Relaxed structures from a DFT study of one He atom in phosphosilicate glass with one P to eight Si (modelled as Si32P4O74)

They can include metastable forms, forms that only their symmetry keeps from distorting, and reference structures, such as a clean host or a free molecule. Many lattices were held, and may come from another functional. Learned potentials proposed many of the starting structures, and made any amorphous part.

A cell of the film with one added He (1 He, 74 O, 4 P and 32 Si atoms), relaxed in r2SCAN+rVV10:
111
Lattice="11.4814 -0.0971 -0.2241 -0.0976 11.6864 0.1578 -0.2229 0.1594 11.5289" pbc="T T T"
O 10.432 3.445 -0.147
Si 5.257 1.013 -0.035
O 9.041 8.342 0.024
Si 3.536 8.168 0.19
O 7.844 3.561 0.309
Si 11.296 2.201 0.371
O 10.291 0.918 0.517
Si 9.245 4.367 0.456
O 8.354 10.867 0.866
O 2.219 0.135 1.019
O 4.329 7.064 1.123
P 5.899 7.084 1.061
O 6.46 8.429 1.141
O 3.128 9.399 1.118
O 1.544 4.86 1.207
O 0.387 8.27 1.341
O 5.543 1.027 1.56
O 10.619 10.416 1.623
P 9.544 11.54 1.653
O 9.55 4.761 1.976
O 0.443 2.696 2.061
Si 2.64 10.585 2.081
O 6.403 6.17 2.208
P 1.482 3.873 2.27
O 2.808 3.07 2.52
Si 0.06 9.345 2.49
O 9.262 0.397 2.788
O 5.294 3.934 2.848
Si 5.12 0.428 3.006
O 1.422 10.051 2.993
O 3.839 11.032 3.035
He 8.116 8.268 3.095
Si 6.237 5.104 3.438
O 10.785 8.53 3.455
Si 4.068 3.145 3.554
Si 9.267 4.819 3.56
O 1.072 4.457 3.667
O 7.697 4.571 3.824
O 4.554 1.657 3.91
O 6.23 11.366 3.906
O 9.679 6.26 4.14
O 10.157 3.676 4.271
Si 10.647 7.446 4.631
O 3.601 3.989 4.845
O 5.538 5.713 4.773
Si 0.246 3.703 4.864
O 0.798 2.185 4.959
O 3.125 6.663 5.127
O 8.046 9.883 5.191
O 0.578 6.938 5.308
Si 7.03 11.136 5.268
Si 4.094 5.415 5.474
O 7.791 0.84 5.564
O 10.028 8.234 5.882
O 1.951 9.008 5.889
O 10.356 0.901 5.98
Si 1.965 7.393 6
Si 0.463 1.261 6.26
O 0.488 4.409 6.299
O 1.165 11.564 6.277
Si 8.675 8.95 6.36
O 6.033 10.759 6.516
Si 8.926 1.362 6.565
O 3.623 10.899 6.665
O 8.777 2.951 6.774
O 7.644 7.769 6.781
Si 2.086 10.343 6.766
O 4.039 5.171 7.075
O 4.708 8.64 7.122
P 4.845 10.09 7.233
O 2.111 6.887 7.546
O 0.831 2.17 7.579
O 9.067 9.872 7.612
O 8.482 5.371 7.674
Si 0.579 3.775 7.807
O 8.816 0.684 8.045
Si 7.735 6.763 8.039
Si 9.022 3.899 8.065
Si 2.942 5.643 8.2
O 10.636 3.923 8.349
O 1.762 9.972 8.307
O 1.843 4.478 8.542
O 6.274 6.479 8.644
Si 9.514 11.028 8.627
O 11.113 11.294 8.574
O 4.973 10.628 8.696
O 8.618 7.538 9.143
O 8.156 3.303 9.311
O 3.836 5.981 9.523
Si 0.959 10.757 9.465
Si 5.421 5.817 9.829
O 2.033 0.217 9.883
O 5.776 4.254 9.96
O 9.213 10.627 10.137
Si 5.22 10.121 10.226
Si 6.967 3.266 10.418
O 10.902 7.29 10.365
O 6.788 9.82 10.351
O 4.278 8.84 10.521
Si 9.302 7.299 10.57
O 6.254 1.834 10.664
O 0.55 9.769 10.661
O 0.842 2.153 11.148
O 8.86 5.86 11.111
O 1.996 7.636 11.118
Si 2.133 1.162 11.185
O 3.591 1.884 11.182
O 5.943 6.479 11.249
Si 8.173 9.938 11.155
O 4.792 11.317 11.204
Si 0.534 8.286 11.307

A cell of the film with one added He (1 He, 74 O, 4 P and 32 Si atoms), relaxed in r2SCAN+rVV10:
111
Lattice="11.4814 -0.0971 -0.2241 -0.0976 11.6864 0.1578 -0.2229 0.1594 11.5289" pbc="T T T"
O 10.43 3.504 -0.122
Si 5.224 1.035 -0.034
O 9.009 8.371 0.018
O 7.825 3.568 0.303
Si 3.512 8.219 0.272
Si 11.269 2.225 0.35
O 10.233 0.961 0.467
Si 9.211 4.392 0.467
O 8.299 10.906 0.842
O 2.148 0.15 0.991
P 5.893 7.119 1.097
O 1.695 4.726 1.201
O 4.326 7.127 1.199
O 6.486 8.451 1.165
O 3.121 9.451 1.206
O 0.323 8.445 1.347
P 9.539 -0.042 1.481
O 5.524 1.033 1.56
O 10.527 10.541 1.751
O 0.445 2.645 2.047
O 9.486 4.783 1.991
Si 2.584 10.657 2.118
O 6.407 6.202 2.238
P 1.532 3.771 2.283
He 0.133 6.366 2.529
Si -0.009 9.458 2.542
O 2.809 2.917 2.615
O 9.088 0.583 2.712
O 5.245 3.987 2.847
Si 5.126 0.45 3.02
O 1.363 10.148 3.043
O 3.757 11.156 3.076
Si 6.207 5.133 3.458
O 10.735 8.582 3.483
Si 4.092 3.135 3.601
O 1.094 4.404 3.649
Si 9.219 4.854 3.576
O 7.657 4.577 3.858
O 6.203 11.304 3.887
O 4.689 1.693 3.975
O 9.598 6.317 4.135
O 10.146 3.74 4.283
Si 10.599 7.474 4.637
O 5.505 5.744 4.791
Si 0.234 3.712 4.856
O 3.602 3.982 4.881
O 0.735 2.178 4.953
O 3.071 6.649 5.127
O 8.037 9.867 5.174
O 0.527 6.935 5.286
Si 6.996 11.102 5.26
Si 4.066 5.427 5.491
O 7.734 0.814 5.571
O 10.011 8.237 5.919
O 1.897 9.001 5.877
O 10.302 0.89 5.973
Si 1.911 7.384 5.995
Si 0.408 1.258 6.255
O 0.506 4.416 6.287
O 1.126 11.569 6.261
Si 8.649 8.955 6.37
O 6.005 10.696 6.504
Si 8.872 1.359 6.559
O 3.593 10.881 6.633
Si 2.048 10.343 6.74
O 8.727 2.951 6.758
O 7.611 7.783 6.796
O 4.015 5.197 7.093
O 4.636 8.608 7.114
P 4.798 10.056 7.218
O 2.056 6.884 7.544
O 0.78 2.172 7.571
O 9.02 9.897 7.612
O 8.417 5.371 7.668
Si 0.553 3.782 7.797
O 8.775 0.703 8.049
Si 8.979 3.904 8.047
Si 7.71 6.778 8.055
Si 2.905 5.656 8.21
O 10.597 3.943 8.314
O 1.734 9.99 8.284
O 1.814 4.479 8.548
Si 9.48 11.05 8.626
O 11.079 11.316 8.555
O 6.253 6.541 8.69
O 4.921 10.597 8.681
O 8.644 7.536 9.133
O 8.131 3.308 9.306
Si 0.935 10.786 9.435
O 3.8 6.007 9.532
O 2.011 0.245 9.852
Si 5.385 5.853 9.851
O 5.761 4.293 9.958
O 9.183 10.644 10.135
Si 5.18 10.134 10.223
O 6.75 9.83 10.34
Si 6.939 3.288 10.413
O 10.891 7.304 10.436
Si 9.285 7.319 10.584
O 4.234 8.869 10.576
O 0.531 9.797 10.625
O 6.211 1.866 10.66
O 0.798 2.169 11.106
O 8.816 5.888 11.127
Si 8.132 9.961 11.148
Si 2.092 1.182 11.164
O 3.552 1.9 11.196
O 1.962 7.681 11.231
O 4.763 11.346 11.183
O 5.889 6.5 11.285
Si 0.502 8.354 11.342

A cell of the film with one added He (1 He, 74 O, 4 P and 32 Si atoms), relaxed in r2SCAN+rVV10:
111
Lattice="11.5251 -0.2075 0.1174 -0.204 11.3472 0.2688 0.1155 0.2684 11.8634" pbc="T T T"
O 8.992 0.085 0.339
Si 1.619 0.373 0.26
O 1.056 5.924 0.309
Si 7.178 7.135 0.408
P 7.618 0.764 0.723
O 9.692 3.166 0.814
O 7.852 5.908 1.206
O 2.018 1.587 1.26
Si 3.095 2.804 1.273
O 1.607 10.286 1.253
O 7.293 8.461 1.354
O 6.485 10.952 1.444
Si 1.886 5.706 1.668
O 3.097 6.79 1.71
O 2.427 4.195 1.764
O 4.78 8.949 1.926
O 7.983 1.527 2.063
Si 6.3 9.479 2.132
Si 9.113 2.713 2.235
O 4.257 2.478 2.364
O 0.046 8.488 2.566
Si 8.362 5.612 2.704
Si 3.727 7.945 2.652
Si 1.226 9.594 2.654
O 8.46 4.003 2.934
O 0.845 5.956 2.863
O 9.781 6.33 2.873
O 10.297 2.113 3.148
Si 11.231 6.831 3.337
O 2.535 8.857 3.253
He 9.415 10.334 3.263
O 6.608 9.697 3.701
O 0.812 10.795 3.65
O 7.278 6.1 3.816
Si 4.644 2.818 3.894
O 4.464 7.212 3.879
O 5.398 4.239 4.002
O 5.661 1.721 4.488
O 0.879 2.88 4.496
Si 10.884 2.076 4.648
O 3.294 2.741 4.823
Si 6.453 5.138 4.845
O 11.228 6.904 4.937
O 11.003 0.539 5.161
Si 0.439 10.956 5.2
Si 6.593 9.66 5.321
P 2.012 3.342 5.488
Si 4.683 7.302 5.47
O 9.973 3.01 5.597
O 7.541 4.292 5.675
O 2.059 4.773 5.717
O 8.075 9.199 5.772
O 0.014 9.53 5.804
Si 6.271 1.268 5.918
O 5.57 6.018 5.886
O 5.497 8.621 5.855
O 6.179 11.02 6.076
O 1.718 11.432 6.081
O 7.782 1.782 6.193
O 3.225 7.471 6.159
Si 8.542 3.203 6.327
Si 11.308 7.762 6.268
O 1.768 2.47 6.79
O 9.88 7.696 7.013
O 5.322 1.878 7.09
O 0.966 7.358 7.074
Si 1.778 0.881 7.216
Si 8.799 8.895 7.178
P 2.459 7.231 7.488
O 9.499 10.274 7.671
O 8.833 3.668 7.846
O 0.398 0.425 7.947
O 2.972 0.542 8.213
O 2.864 6.053 8.23
O 7.746 8.443 8.294
O 2.707 8.565 8.315
Si 5.238 2.438 8.621
O 7.578 5.836 8.695
Si 10.6 10.502 8.815
O 3.889 3.293 8.945
O 6.493 3.383 8.91
Si 7.832 4.267 8.982
O 11.201 8.989 9.109
Si 7.27 7.299 9.302
O 5.666 7.464 9.455
Si 3.709 0.326 9.645
O 5.096 1.142 9.597
O 0.594 7.057 9.826
Si 2.919 8.852 9.911
O 3.89 10.112 10.075
O 9.924 10.986 10.177
Si 3.532 4.127 10.287
O 2.002 4.642 10.258
P 0.126 8.482 10.323
O 8.485 4.185 10.447
O 10.16 2.152 10.465
O 4.62 5.286 10.508
O 1.48 9.244 10.585
O 10.996 4.658 10.712
Si 0.844 5.664 10.695
Si 4.852 6.842 10.709
O 2.669 0.724 10.809
O 7.924 7.527 10.781
O 3.437 7.606 10.763
Si 10.289 0.683 11.109
Si 9.841 3.614 11.073
O 10.715 8.305 11.548
O 7.18 1.888 11.551
O 3.742 3.212 11.623
O 0.177 0.765 11.735
O 5.713 7.079 12.058

A cell of the film with one added He (1 He, 74 O, 4 P and 32 Si atoms), relaxed in r2SCAN+rVV10:
111
Lattice="11.5251 -0.2075 0.1174 -0.204 11.3472 0.2688 0.1155 0.2684 11.8634" pbc="T T T"
O 8.997 0.086 0.347
Si 1.62 0.375 0.262
O 1.059 5.929 0.312
Si 7.181 7.131 0.407
P 7.62 0.763 0.726
O 9.68 3.168 0.821
O 7.858 5.907 1.208
O 2.024 1.586 1.264
Si 3.097 2.806 1.27
O 7.295 8.46 1.348
O 1.602 10.287 1.253
O 6.485 10.95 1.439
Si 1.89 5.708 1.67
O 3.103 6.789 1.711
O 2.427 4.195 1.764
O 4.785 8.948 1.934
O 7.978 1.524 2.069
Si 6.306 9.477 2.131
Si 9.105 2.712 2.241
O 4.267 2.483 2.355
O 0.04 8.489 2.572
Si 8.361 5.61 2.707
Si 3.727 7.945 2.655
Si 1.222 9.594 2.654
O 8.45 4.001 2.941
O 0.851 5.961 2.867
O 9.784 6.32 2.879
O 10.293 2.117 3.152
O 2.532 8.857 3.25
Si 11.231 6.829 3.342
O 6.628 9.699 3.697
O 0.807 10.796 3.65
O 7.277 6.102 3.818
Si 4.65 2.816 3.888
O 4.46 7.21 3.883
O 5.399 4.238 4.006
O 5.665 1.718 4.483
O 0.878 2.885 4.496
Si 10.883 2.08 4.651
O 3.294 2.726 4.808
Si 6.453 5.138 4.848
O 11.227 6.902 4.942
O 11.002 0.541 5.162
Si 0.436 10.957 5.199
Si 6.604 9.661 5.317
P 2.022 3.339 5.479
Si 4.686 7.304 5.472
O 9.976 3.013 5.604
O 7.543 4.295 5.678
O 2.086 4.77 5.703
O 5.507 8.62 5.847
O 8.085 9.201 5.773
O 0.009 9.532 5.804
Si 6.273 1.267 5.914
O 5.57 6.018 5.889
O 6.184 11.019 6.072
O 1.716 11.431 6.081
O 7.782 1.782 6.189
O 3.232 7.481 6.166
Si 8.542 3.203 6.329
Si 11.309 7.764 6.27
O 1.778 2.471 6.785
O 9.884 7.697 7.022
O 5.323 1.877 7.086
O 0.971 7.365 7.075
Si 1.779 0.883 7.214
Si 8.803 8.897 7.182
P 2.462 7.236 7.492
O 9.5 10.277 7.677
He 0.069 4.657 7.792
O 0.396 0.435 7.947
O 8.826 3.662 7.851
O 2.971 0.539 8.213
O 2.864 6.055 8.23
O 7.745 8.444 8.294
O 2.709 8.567 8.322
Si 5.233 2.44 8.618
O 7.575 5.836 8.692
Si 10.602 10.509 8.818
O 3.882 3.294 8.94
O 6.485 3.387 8.911
Si 7.826 4.267 8.984
O 11.208 8.999 9.113
Si 7.27 7.299 9.3
O 5.666 7.465 9.456
Si 3.708 0.327 9.646
O 5.094 1.145 9.595
O 0.589 7.061 9.829
Si 2.921 8.854 9.919
O 3.891 10.114 10.08
O 9.924 10.995 10.179
Si 3.525 4.13 10.281
O 1.994 4.646 10.256
P 0.127 8.487 10.327
O 8.479 4.189 10.449
O 10.158 2.159 10.471
O 4.615 5.286 10.502
O 1.482 9.243 10.593
O 10.989 4.666 10.73
Si 0.84 5.668 10.701
Si 4.853 6.841 10.709
O 2.668 0.725 10.81
O 7.926 7.521 10.779
O 3.44 7.607 10.769
Si 10.29 0.689 11.113
Si 9.834 3.619 11.081
O 10.713 8.313 11.549
O 7.187 1.888 11.552
O 3.736 3.215 11.617
O 0.179 0.773 11.736
O 5.717 7.071 12.058

A cell of the film with one added He (1 He, 74 O, 4 P and 32 Si atoms), relaxed in r2SCAN+rVV10:
111
Lattice="11.5251 -0.2075 0.1174 -0.204 11.3472 0.2688 0.1155 0.2684 11.8634" pbc="T T T"
O 8.999 0.076 0.349
Si 1.627 0.37 0.267
O 1.057 5.927 0.314
Si 7.174 7.135 0.41
P 7.622 0.759 0.721
O 9.687 3.168 0.82
O 7.842 5.906 1.209
O 2.044 1.572 1.274
Si 3.104 2.803 1.28
O 1.604 10.278 1.253
O 7.29 8.461 1.353
O 6.479 10.95 1.435
Si 1.891 5.702 1.67
O 3.118 6.769 1.707
O 2.411 4.184 1.766
O 4.777 8.951 1.939
O 7.979 1.521 2.063
Si 6.299 9.48 2.132
Si 9.105 2.71 2.238
O 4.275 2.501 2.369
O 0.021 8.492 2.565
Si 8.36 5.606 2.703
Si 3.726 7.933 2.652
Si 1.215 9.583 2.651
O 8.441 3.996 2.935
O 0.86 5.972 2.87
O 9.79 6.304 2.859
O 10.291 2.117 3.151
O 2.513 8.822 3.242
Si 11.227 6.828 3.335
O 6.625 9.705 3.696
O 0.811 10.785 3.652
O 7.292 6.108 3.825
Si 4.654 2.843 3.9
O 4.466 7.211 3.885
He 3.755 11.158 3.902
O 5.385 4.274 4.017
O 5.692 1.766 4.493
O 0.881 2.877 4.494
Si 10.884 2.077 4.649
O 3.299 2.737 4.822
Si 6.459 5.155 4.855
O 11.21 6.904 4.935
O 11.002 0.538 5.158
Si 0.436 10.953 5.199
Si 6.596 9.675 5.315
P 2.015 3.339 5.486
Si 4.687 7.316 5.475
O 9.979 3.014 5.6
O 7.54 4.292 5.679
O 2.064 4.77 5.714
O 5.484 8.648 5.846
O 8.072 9.207 5.778
O 0.01 9.529 5.808
Si 6.282 1.286 5.921
O 5.592 6.047 5.9
O 6.182 11.039 6.059
O 1.716 11.429 6.081
O 7.793 1.787 6.216
O 3.227 7.472 6.163
Si 8.55 3.211 6.333
Si 11.302 7.76 6.267
O 1.77 2.469 6.789
O 9.875 7.698 7.016
O 5.323 1.881 7.092
O 0.964 7.353 7.067
Si 1.778 0.88 7.215
Si 8.796 8.899 7.183
P 2.455 7.229 7.488
O 9.496 10.276 7.681
O 8.842 3.684 7.849
O 0.397 0.423 7.947
O 2.971 0.544 8.215
O 2.858 6.051 8.231
O 7.741 8.445 8.297
O 2.698 8.563 8.316
Si 5.242 2.437 8.624
O 7.569 5.838 8.699
Si 10.602 10.5 8.82
O 6.5 3.378 8.912
O 3.894 3.294 8.951
Si 7.834 4.271 8.986
O 11.2 8.985 9.109
Si 7.265 7.302 9.304
O 5.661 7.469 9.457
Si 3.709 0.324 9.646
O 5.097 1.139 9.597
O 0.592 7.054 9.829
Si 2.913 8.851 9.912
O 3.885 10.109 10.074
O 9.938 10.983 10.188
Si 3.536 4.128 10.292
O 2.006 4.643 10.265
P 0.123 8.479 10.325
O 8.488 4.191 10.45
O 10.156 2.15 10.473
O 4.623 5.287 10.508
O 1.475 9.242 10.588
O 11.001 4.652 10.72
Si 0.846 5.662 10.701
Si 4.848 6.845 10.71
O 2.672 0.723 10.813
O 7.92 7.525 10.783
O 3.432 7.604 10.764
Si 10.296 0.682 11.12
Si 9.84 3.614 11.079
O 7.196 1.883 11.543
O 10.71 8.301 11.549
O 3.747 3.214 11.628
O 0.184 0.779 11.748
O 5.708 7.084 12.059

A cell of the film with one added He (1 He, 74 O, 4 P and 32 Si atoms), relaxed in r2SCAN+rVV10:
111
Lattice="11.5251 -0.2075 0.1174 -0.204 11.3472 0.2688 0.1155 0.2684 11.8634" pbc="T T T"
Si 1.617 0.38 0.238
O 9.011 0.086 0.33
O 1.071 5.929 0.292
Si 7.194 7.1 0.399
P 7.635 0.747 0.727
He 4.372 0.176 0.806
O 9.69 3.158 0.804
O 2.018 1.591 1.241
O 7.867 5.873 1.197
O 1.606 10.293 1.23
Si 3.097 2.804 1.257
O 7.318 8.422 1.349
O 6.536 10.915 1.452
O 2.43 4.195 1.746
Si 1.895 5.707 1.653
O 3.11 6.785 1.702
O 4.809 8.927 1.918
O 7.999 1.514 2.066
Si 6.333 9.444 2.13
Si 9.125 2.703 2.229
O 4.256 2.479 2.354
Si 3.74 7.94 2.643
O 0.054 8.488 2.552
Si 1.233 9.596 2.631
Si 8.375 5.598 2.7
O 0.853 5.957 2.847
O 8.478 3.991 2.939
O 9.789 6.327 2.867
O 10.318 2.109 3.133
O 2.549 8.866 3.225
Si 11.24 6.83 3.325
O 0.815 10.793 3.633
O 6.636 9.662 3.699
O 7.288 6.091 3.807
Si 4.649 2.815 3.882
O 4.464 7.209 3.879
O 5.41 4.231 3.988
O 5.662 1.712 4.474
O 0.888 2.877 4.489
Si 10.895 2.071 4.637
O 3.303 2.745 4.816
Si 6.461 5.129 4.835
O 11.244 6.902 4.925
O 11.009 0.533 5.148
Si 0.446 10.952 5.183
Si 6.609 9.645 5.317
P 2.02 3.342 5.482
Si 4.693 7.294 5.468
O 9.98 3.001 5.586
O 7.548 4.284 5.668
O 2.063 4.772 5.714
O 8.091 9.191 5.772
O 0.025 9.526 5.792
Si 6.276 1.257 5.902
O 5.575 6.005 5.877
O 5.515 8.606 5.856
O 6.185 11.01 6.057
O 1.726 11.432 6.06
O 7.787 1.771 6.173
O 3.238 7.469 6.161
Si 8.548 3.191 6.314
Si 11.323 7.758 6.257
O 1.778 2.467 6.782
O 9.897 7.689 7.007
O 5.331 1.867 7.077
O 0.979 7.358 7.068
Si 1.789 0.876 7.198
Si 8.816 8.887 7.176
P 2.469 7.229 7.488
O 9.514 10.269 7.662
O 8.836 3.65 7.836
O 0.411 0.422 7.935
O 2.989 0.526 8.186
O 2.87 6.049 8.229
O 7.767 8.434 8.296
O 2.718 8.561 8.317
Si 5.24 2.43 8.607
O 7.585 5.824 8.674
Si 10.614 10.5 8.805
O 3.888 3.286 8.927
O 6.493 3.376 8.899
Si 7.835 4.256 8.968
O 11.216 8.989 9.102
Si 7.285 7.284 9.292
O 5.681 7.455 9.448
Si 3.706 0.324 9.63
O 5.094 1.139 9.589
O 0.596 7.05 9.811
Si 2.927 8.848 9.914
O 3.888 10.113 10.082
O 1.998 4.629 10.246
O 9.932 10.987 10.163
Si 3.531 4.12 10.27
P 0.131 8.474 10.315
O 10.16 2.156 10.446
O 8.482 4.18 10.436
O 4.619 5.278 10.486
O 1.486 9.228 10.588
O 10.993 4.661 10.712
Si 0.848 5.659 10.684
Si 4.864 6.831 10.698
O 2.644 0.734 10.771
O 7.94 7.495 10.772
O 3.455 7.604 10.762
Si 10.294 0.688 11.091
Si 9.84 3.614 11.065
O 10.715 8.296 11.535
O 7.172 1.865 11.564
O 3.749 3.207 11.608
O 0.176 0.776 11.722
O 5.729 7.05 12.048

A cell of the film with one added He (1 He, 74 O, 4 P and 32 Si atoms), relaxed in r2SCAN+rVV10:
111
Lattice="11.5251 -0.2075 0.1174 -0.204 11.3472 0.2688 0.1155 0.2684 11.8634" pbc="T T T"
Si 1.598 0.387 0.275
O 1.039 5.925 0.322
O 8.973 0.089 0.358
Si 7.167 7.142 0.414
P 7.6 0.773 0.739
O 9.675 3.169 0.825
O 7.842 5.919 1.217
O 2.003 1.597 1.276
Si 3.082 2.812 1.287
O 1.58 10.298 1.264
O 7.281 8.474 1.35
O 6.462 10.963 1.457
Si 1.872 5.714 1.679
O 3.082 6.799 1.719
O 2.416 4.204 1.779
O 4.772 8.953 1.944
O 7.964 1.535 2.079
Si 6.291 9.486 2.14
Si 9.097 2.72 2.247
O 4.244 2.484 2.378
O 0.026 8.498 2.585
Si 8.347 5.62 2.715
Si 3.711 7.952 2.664
Si 1.207 9.603 2.666
O 8.444 4.011 2.944
O 0.832 5.967 2.876
O 9.767 6.335 2.89
O 10.281 2.122 3.161
O 2.519 8.867 3.259
Si 11.216 6.838 3.353
O 6.617 9.703 3.706
O 0.794 10.803 3.666
O 7.261 6.107 3.826
Si 4.63 2.822 3.909
O 4.441 7.215 3.893
O 5.385 4.241 4.018
O 5.645 1.722 4.502
O 0.865 2.882 4.51
Si 10.868 2.082 4.661
O 3.28 2.744 4.839
Si 6.439 5.144 4.857
O 11.215 6.907 4.953
O 10.983 0.544 5.173
Si 0.419 10.962 5.214
Si 6.595 9.665 5.325
P 1.997 3.346 5.502
Si 4.672 7.311 5.481
O 9.961 3.017 5.611
O 7.531 4.304 5.688
O 2.045 4.777 5.729
O 8.075 9.202 5.78
O -0.005 9.535 5.819
Si 6.26 1.27 5.93
O 5.557 6.025 5.898
O 5.493 8.627 5.854
O 6.18 11.023 6.083
O 1.698 11.438 6.097
O 7.768 1.792 6.205
O 3.219 7.487 6.179
Si 8.53 3.212 6.34
Si 11.297 7.766 6.283
O 1.752 2.476 6.806
O 9.871 7.697 7.033
O 5.309 1.873 7.104
O 0.959 7.367 7.088
Si 1.759 0.887 7.232
Si 8.789 8.896 7.191
P 2.45 7.241 7.506
O 9.482 10.276 7.692
O 8.82 3.674 7.86
O 0.378 0.432 7.964
O 2.954 0.546 8.229
O 2.855 6.061 8.244
O 7.726 8.441 8.297
O 2.693 8.573 8.336
Si 5.224 2.438 8.634
O 7.552 5.837 8.701
Si 10.584 10.505 8.833
O 6.481 3.38 8.923
O 3.877 3.299 8.957
Si 7.815 4.271 8.994
O 11.19 8.994 9.125
Si 7.251 7.301 9.308
O 5.648 7.472 9.466
O 5.077 1.146 9.613
Si 3.688 0.333 9.662
O 0.577 7.059 9.839
Si 2.902 8.858 9.934
O 3.868 10.119 10.099
O 9.91 10.986 10.197
Si 3.52 4.132 10.299
O 1.99 4.647 10.269
P 0.109 8.483 10.339
He 6.875 10.356 10.391
O 10.128 2.155 10.473
O 8.468 4.199 10.459
O 4.608 5.291 10.519
O 1.462 9.243 10.608
O 10.983 4.654 10.723
Si 0.83 5.665 10.707
Si 4.838 6.848 10.721
O 2.646 0.736 10.823
O 7.91 7.525 10.784
O 3.423 7.61 10.781
Si 10.267 0.69 11.125
Si 9.821 3.619 11.085
O 7.167 1.898 11.565
O 3.729 3.219 11.637
O 10.695 8.303 11.561
O 0.156 0.788 11.751
O 5.701 7.084 12.069

A cell of the film with one added He (1 He, 74 O, 4 P and 32 Si atoms), relaxed in r2SCAN+rVV10:
111
Lattice="11.5615 0.1275 0.0346 0.1273 11.7925 -0.2104 0.0342 -0.2102 11.7808" pbc="T T T"
O 4.927 10.498 0.226
O 9.374 8.387 0.28
O 9.979 3.585 0.35
O 1.748 10.699 0.873
O 3.666 3.749 1.3
O 11.004 6.612 1.284
O 1.532 5.269 1.526
O 5.718 8.215 1.581
Si 5.051 9.699 1.598
Si 9.766 7.647 1.657
He 6.164 2.038 1.93
Si 9.822 3.498 1.948
O 3.894 6.366 2.047
Si 3.04 4.999 2.14
O 8.593 6.731 2.241
O 8.372 4.098 2.317
P 0.242 5.665 2.33
O 3.598 9.465 2.263
Si 2.201 10.27 2.354
O 9.972 2.007 2.51
O 11.026 4.43 2.531
O 5.974 10.739 2.455
O 6.297 5.744 2.631
Si 5.278 7 2.59
O 10.183 8.663 2.797
O 10.595 11.248 2.82
Si 7.856 5.497 2.958
O 1.034 9.39 3.001
O 2.519 11.56 3.261
Si 11.053 9.819 3.452
O 0.444 6.345 3.598
Si 10.367 0.932 3.659
O 2.861 4.681 3.695
O 8.088 10.129 3.751
P 6.786 10.779 3.777
O 5.223 7.653 4.081
O 0.265 1.164 4.199
O 2.689 2.215 4.217
O 6.69 0.526 4.292
Si 1.839 0.879 4.476
O 8.13 5.39 4.545
O 9.255 0.996 4.842
Si 2.382 3.669 4.842
O 5.8 10.171 4.832
O 10.989 9.922 5.068
O 7.474 2.916 5.199
Si 7.739 1.331 5.26
O 0.837 3.748 5.297
Si 5.593 8.616 5.323
Si 8.318 4.238 5.678
O 9.871 3.826 5.786
O 1.843 9.107 5.788
O 2.04 0.487 6.033
O 2.911 6.598 6.149
O 6.916 8.101 6.08
O 3.272 3.961 6.155
Si 0.386 9.607 6.322
O 4.383 8.73 6.365
Si 11.299 3.467 6.452
Si 2.888 8.164 6.576
O 7.309 0.754 6.75
O 11.505 1.93 6.93
Si 3.544 5.331 6.947
O 7.699 4.833 7.04
O 5.144 5.461 7.077
O 0.437 10.982 7.198
Si 1.01 0.653 7.286
O 11.437 8.569 7.328
O 9.103 7.561 7.433
Si 7.568 8.012 7.553
O 11.543 4.363 7.763
O 8.818 2.358 7.931
Si 6.491 5.387 7.951
P 7.807 1.325 8.124
O 2.497 8.262 8.126
Si 10.406 7.882 8.327
O 7.503 9.425 8.306
O 2.869 5.276 8.398
O 6.808 6.894 8.446
O 1.847 1.072 8.614
O 8.186 0.061 8.935
O 6.532 1.87 8.884
O 10.97 6.546 8.998
Si 11.254 4.986 9.198
O 6.301 4.471 9.266
Si 7.554 10.577 9.414
O 10.098 8.864 9.558
Si 2.644 8.433 9.703
O 6.038 10.954 9.746
O 9.949 4.295 9.903
Si 2.447 5.438 9.937
O 4.133 9.025 9.95
Si 6.542 3.075 10.015
O 0.99 4.742 10.124
O 3.598 11.596 10.082
Si 2.249 0.852 10.168
O 10.124 1.733 10.25
O 1.51 9.424 10.271
O 2.446 6.987 10.391
Si 4.673 10.469 10.437
P 9.562 2.994 10.69
O 7.983 3.073 10.784
O 3.555 4.702 10.826
O 8.338 10.216 10.779
O 0.97 0.218 10.921
O 2.763 2.202 10.905
Si 9.713 9.386 11.027
O 5.358 2.805 11.076
Si 0.91 10.523 11.302
Si 3.842 3.262 11.481
O 10.917 10.297 11.602
